Relaxed structures from a DFT study of the hcp Ru(0001) / Nb-terminated A15 Nb3Al(001) junction

They can include metastable forms and reference structures, such as a clean host or a free molecule. Learned potentials proposed many of the starting structures, and made any amorphous part.

One of the parted halves (16 Al and 48 Nb atoms, net moment 0.4 μB), relaxed in r2SCAN with the first 28 atoms held:
64
Lattice="7.2432 0 0 -0.2555 14.8555 0 0 0 33" pbc="T T F"
Nb 5.326 1.667 22.427
Al 0.814 2.611 22.427
Nb 3.545 3.555 22.427
Nb 1.641 5.381 22.427
Al 4.372 6.325 22.427
Nb 7.103 7.269 22.427
Nb 5.198 9.095 22.427
Al 0.686 10.039 22.427
Nb 3.417 10.983 22.427
Nb 1.513 12.809 22.427
Al 4.244 13.753 22.427
Nb 6.975 14.697 22.427
Nb 2.657 0.754 23.701
Nb 6.214 4.468 23.701
Nb 2.529 8.182 23.701
Nb 6.087 11.896 23.701
Nb 7.2 1.636 25.019
Al 4.436 2.611 25.019
Nb 1.672 3.587 25.019
Nb 3.514 5.35 25.019
Al 0.75 6.325 25.019
Nb 5.229 7.3 25.019
Nb 7.072 9.064 25.019
Al 4.308 10.039 25.019
Nb 1.544 11.014 25.019
Nb 3.386 12.778 25.019
Al 0.622 13.753 25.019
Nb 5.102 14.728 25.019
Nb 3.077 1.19 16.006
Nb 5.792 4.029 16.005
Nb 2.96 8.63 16.007
Nb 5.656 11.447 16.006
Al 0.813 2.611 17.199
Al 4.371 6.325 17.193
Al 0.686 10.039 17.197
Al 4.244 13.753 17.194
Nb 1.587 5.463 17.295
Nb -0.087 7.185 17.291
Nb 1.459 12.892 17.29
Nb -0.213 14.615 17.294
Nb 5.382 1.649 17.411
Nb 3.488 3.573 17.412
Nb 5.258 9.075 17.419
Nb 3.357 11.003 17.418
Nb 2.622 0.719 18.442
Nb 6.248 4.502 18.441
Nb 2.495 8.149 18.441
Nb 6.121 11.93 18.44
Nb 7.19 1.657 19.823
Nb 1.681 3.566 19.823
Nb 3.483 5.398 19.819
Nb 5.259 7.251 19.819
Nb 7.063 9.085 19.824
Nb 1.553 10.992 19.824
Nb 3.356 12.827 19.819
Nb 5.133 14.68 19.819
Al 4.436 2.611 19.887
Al 0.75 6.325 19.878
Al 4.308 10.039 19.892
Al 0.623 13.753 19.877
Nb 2.67 0.773 21.11
Nb 6.201 4.45 21.111
Nb 2.541 8.201 21.11
Nb 6.074 11.877 21.11
